Relaxed structures from a DFT study of SiICH3 adsorbed on Si-terminated Mo5Si3(110)

They can include metastable forms and reference structures, such as a clean host or a free molecule. Learned potentials proposed many of the starting structures, and made any amorphous part.

A slab (CH3IMo30Si25), relaxed in rev-vdW-DF2 with the first 21 atoms held:
60
Lattice="10.0396 0 0 -0.743 10.012 0 0 0 25" pbc="T T F"
Si 9.141 0.834 6
Si 7.344 2.503 6
Si 5.547 4.172 6
Si 3.75 5.84 6
Si 1.953 7.509 6
Si 0.156 9.178 6
Mo 6.842 0.161 7.01
Mo 1.4 1.508 7.01
Mo 3.248 3.498 7.01
Mo 7.846 4.845 7.01
Mo -0.346 6.835 7.01
Mo 4.251 8.183 7.01
Si 4.121 0.834 7.129
Si 0.527 4.172 7.129
Si 6.973 7.509 7.129
Mo 8.93 2.409 8.058
Mo 5.758 2.597 8.058
Mo 5.335 5.746 8.058
Mo 2.164 5.935 8.058
Mo 1.741 9.083 8.058
Mo 8.61 9.272 8.058
Mo 5.006 0.013 9.432
Si 0.773 0.839 9.379
Si 7.456 0.825 9.408
Mo 3.239 1.654 9.418
Mo 1.407 3.354 9.425
Si 3.869 4.173 9.379
Si 7.223 4.168 9.382
Mo -0.354 4.99 9.426
Mo 7.856 6.689 9.419
Si 0.284 7.506 9.382
Si 3.634 7.522 9.408
Mo 6.086 8.332 9.438
Mo 8.934 2.412 10.724
Mo 5.747 2.573 10.734
Mo 5.347 5.766 10.727
Mo 2.161 5.93 10.725
Mo 1.765 9.097 10.734
Mo 8.591 9.258 10.727
Mo 1.405 1.514 11.734
Mo 3.243 3.493 11.734
Mo 7.85 4.849 11.738
Mo -0.351 6.831 11.738
Si 4.097 0.857 11.807
Si 0.526 4.173 11.832
Si 6.995 7.488 11.799
Mo 6.876 0.185 11.874
Mo 4.23 8.148 11.875
Si 5.546 4.168 12.746
Si 0.16 9.179 12.746
Si 9.172 0.831 12.773
Si 7.341 2.531 12.771
Si 3.756 5.809 12.773
Si 1.924 7.509 12.771
Si 5.206 9.151 13.968
H 6.925 7.571 14.841
I 4.38 0.592 15.349
C 6.185 8.243 15.304
H 5.507 7.647 15.933
H 6.711 8.965 15.947

A slab (CH3IMo30Si25), relaxed in rev-vdW-DF2 with the first 21 atoms held:
60
Lattice="10.0396 0 0 -0.743 10.012 0 0 0 25" pbc="T T F"
Si 9.141 0.834 6
Si 7.344 2.503 6
Si 5.547 4.172 6
Si 3.75 5.84 6
Si 1.953 7.509 6
Si 0.156 9.178 6
Mo 6.842 0.161 7.01
Mo 1.4 1.508 7.01
Mo 3.248 3.498 7.01
Mo 7.846 4.845 7.01
Mo -0.346 6.835 7.01
Mo 4.251 8.183 7.01
Si 4.121 0.834 7.129
Si 0.527 4.172 7.129
Si 6.973 7.509 7.129
Mo 8.93 2.409 8.058
Mo 5.758 2.597 8.058
Mo 5.335 5.746 8.058
Mo 2.164 5.935 8.058
Mo 1.741 9.083 8.058
Mo 8.61 9.272 8.058
Mo 5.006 0.013 9.433
Si 0.773 0.839 9.379
Si 7.456 0.825 9.408
Mo 3.239 1.654 9.418
Mo 1.407 3.354 9.425
Si 3.869 4.173 9.379
Si 7.223 4.167 9.382
Mo -0.354 4.99 9.426
Mo 7.856 6.689 9.419
Si 0.284 7.506 9.382
Si 3.634 7.522 9.408
Mo 6.086 8.332 9.438
Mo 8.934 2.412 10.725
Mo 5.747 2.572 10.734
Mo 5.347 5.765 10.727
Mo 2.161 5.93 10.724
Mo 1.765 9.097 10.733
Mo 8.591 9.259 10.727
Mo 1.405 1.514 11.734
Mo 3.242 3.493 11.733
Mo 7.849 4.85 11.739
Mo -0.351 6.831 11.738
Si 4.096 0.858 11.807
Si 0.526 4.173 11.832
Si 6.995 7.489 11.799
Mo 6.875 0.185 11.876
Mo 4.229 8.148 11.874
Si 5.546 4.168 12.746
Si 0.16 9.179 12.746
Si 9.173 0.83 12.774
Si 7.341 2.532 12.771
Si 3.755 5.809 12.773
Si 1.924 7.51 12.771
Si 5.203 9.148 13.968
H 6.914 7.559 14.842
C 6.176 8.235 15.304
I 4.379 0.589 15.35
H 5.494 7.643 15.932
H 6.704 8.955 15.947

A slab (CH3IMo30Si25), relaxed in rev-vdW-DF2 with the first 21 atoms held:
60
Lattice="10.0396 0 0 -0.743 10.012 0 0 0 25" pbc="T T F"
Si 9.141 0.834 6
Si 7.344 2.503 6
Si 5.547 4.172 6
Si 3.75 5.84 6
Si 1.953 7.509 6
Si 0.156 9.178 6
Mo 6.842 0.161 7.01
Mo 1.4 1.508 7.01
Mo 3.248 3.498 7.01
Mo 7.846 4.845 7.01
Mo -0.346 6.835 7.01
Mo 4.251 8.183 7.01
Si 4.121 0.834 7.129
Si 0.527 4.172 7.129
Si 6.973 7.509 7.129
Mo 8.93 2.409 8.058
Mo 5.758 2.597 8.058
Mo 5.335 5.746 8.058
Mo 2.164 5.935 8.058
Mo 1.741 9.083 8.058
Mo 8.61 9.272 8.058
Mo 4.997 0.006 9.426
Si 0.754 0.84 9.376
Si 7.46 0.855 9.388
Mo 3.231 1.645 9.427
Mo 1.408 3.35 9.406
Si 3.894 4.165 9.388
Si 7.219 4.169 9.414
Mo -0.365 4.996 9.428
Mo 7.861 6.68 9.428
Si 0.278 7.507 9.375
Si 3.633 7.489 9.376
Mo 6.088 8.327 9.406
Mo 2.124 5.932 10.737
Mo 1.752 9.094 10.726
Mo 8.61 9.231 10.737
Mo 8.932 2.427 10.778
Mo 5.748 2.587 10.795
Mo 5.355 5.749 10.779
Mo 6.826 0.044 11.701
Mo 1.406 1.516 11.715
Mo 3.133 3.473 11.701
Mo 4.26 8.188 11.715
Si 4.123 0.835 11.832
Si 0.522 4.141 11.771
Mo -0.335 6.847 11.804
Si 6.943 7.501 11.771
Mo 7.867 4.868 11.888
Si 9.142 0.762 12.752
Si 7.315 2.305 12.803
Si 5.352 4.128 12.804
Si 3.678 5.835 12.752
Si 1.978 7.55 12.783
Si 0.195 9.205 12.783
Si 6.941 3.869 14.364
I 8.946 6.03 14.371
C 7.011 3.931 16.242
H 6.302 3.183 16.625
H 8.021 3.689 16.6
H 6.722 4.925 16.61

A slab (CH3IMo30Si25), relaxed in rev-vdW-DF2 with the first 21 atoms held:
60
Lattice="10.0396 0 0 -0.743 10.012 0 0 0 25" pbc="T T F"
Si 9.141 0.834 6
Si 7.344 2.503 6
Si 5.547 4.172 6
Si 3.75 5.84 6
Si 1.953 7.509 6
Si 0.156 9.178 6
Mo 6.842 0.161 7.01
Mo 1.4 1.508 7.01
Mo 3.248 3.498 7.01
Mo 7.846 4.845 7.01
Mo -0.346 6.835 7.01
Mo 4.251 8.183 7.01
Si 4.121 0.834 7.129
Si 0.527 4.172 7.129
Si 6.973 7.509 7.129
Mo 8.93 2.409 8.058
Mo 5.758 2.597 8.058
Mo 5.335 5.746 8.058
Mo 2.164 5.935 8.058
Mo 1.741 9.083 8.058
Mo 8.61 9.272 8.058
Mo 5.002 0.013 9.406
Si 0.773 0.832 9.413
Si 7.489 0.828 9.387
Mo 3.229 1.659 9.428
Mo 1.415 3.343 9.428
Si 3.872 4.17 9.375
Si 7.227 4.151 9.376
Mo -0.357 4.99 9.406
Mo 7.848 6.681 9.427
Si 0.272 7.529 9.387
Si 3.605 7.515 9.376
Mo 6.082 8.32 9.427
Mo 5.718 2.595 10.737
Mo 5.346 5.757 10.726
Mo 2.165 5.894 10.737
Mo 8.948 2.412 10.778
Mo 1.743 9.102 10.778
Mo 8.6 9.261 10.794
Mo 6.727 0.136 11.701
Mo 7.853 4.851 11.715
Mo -0.362 6.719 11.701
Mo 4.257 8.191 11.715
Si 4.116 0.804 11.771
Mo 3.258 3.509 11.805
Si 0.497 4.164 11.771
Si 6.974 7.51 11.833
Mo 1.422 1.531 11.885
Si 8.946 0.79 12.804
Si 7.272 2.498 12.752
Si 5.572 4.213 12.783
Si 3.789 5.868 12.783
Si 1.954 7.437 12.752
Si 0.126 8.98 12.804
Si 0.496 0.534 14.363
I 2.501 2.691 14.374
C 0.553 0.596 16.242
H 1.562 0.361 16.608
H 0.254 1.588 16.608
H 9.144 9.854 16.62

A slab (CH3IMo30Si25), relaxed in rev-vdW-DF2 with the first 21 atoms held:
60
Lattice="10.0396 0 0 -0.743 10.012 0 0 0 25" pbc="T T F"
Si 9.141 0.834 6
Si 7.344 2.503 6
Si 5.547 4.172 6
Si 3.75 5.84 6
Si 1.953 7.509 6
Si 0.156 9.178 6
Mo 6.842 0.161 7.01
Mo 1.4 1.508 7.01
Mo 3.248 3.498 7.01
Mo 7.846 4.845 7.01
Mo -0.346 6.835 7.01
Mo 4.251 8.183 7.01
Si 4.121 0.834 7.129
Si 0.527 4.172 7.129
Si 6.973 7.509 7.129
Mo 8.93 2.409 8.058
Mo 5.758 2.597 8.058
Mo 5.335 5.746 8.058
Mo 2.164 5.935 8.058
Mo 1.741 9.083 8.058
Mo 8.61 9.272 8.058
Mo 5.004 0.014 9.429
Si 0.772 0.836 9.384
Si 7.471 0.83 9.383
Mo 3.241 1.656 9.428
Mo 1.409 3.35 9.415
Si 3.866 4.178 9.383
Si 7.203 4.186 9.374
Mo -0.357 4.989 9.424
Mo 7.851 6.693 9.433
Si 0.286 7.501 9.383
Si 3.629 7.499 9.382
Mo 6.089 8.326 9.432
Mo 8.954 2.425 10.726
Mo 5.729 2.583 10.716
Mo 1.76 9.122 10.717
Mo 8.595 9.25 10.741
Mo 5.32 5.755 10.779
Mo 2.165 5.912 10.751
Mo 6.83 0.153 11.738
Mo 7.882 4.858 11.706
Mo -0.352 6.819 11.733
Mo 4.271 8.236 11.727
Si 4.119 0.845 11.842
Mo 1.403 1.505 11.76
Mo 3.243 3.482 11.808
Si 0.541 4.169 11.801
Si 6.971 7.508 11.842
Si 7.342 2.499 12.732
Si 5.595 4.16 12.75
Si 1.953 7.536 12.716
Si 9.143 0.839 12.769
Si 0.16 9.176 12.766
Si 3.785 5.929 12.903
Si 3.016 4.05 14.233
I 0.78 4.689 15.286
H 4.995 3.228 15.529
C 3.968 3.53 15.778
H 3.444 2.672 16.227
H 3.993 4.343 16.517
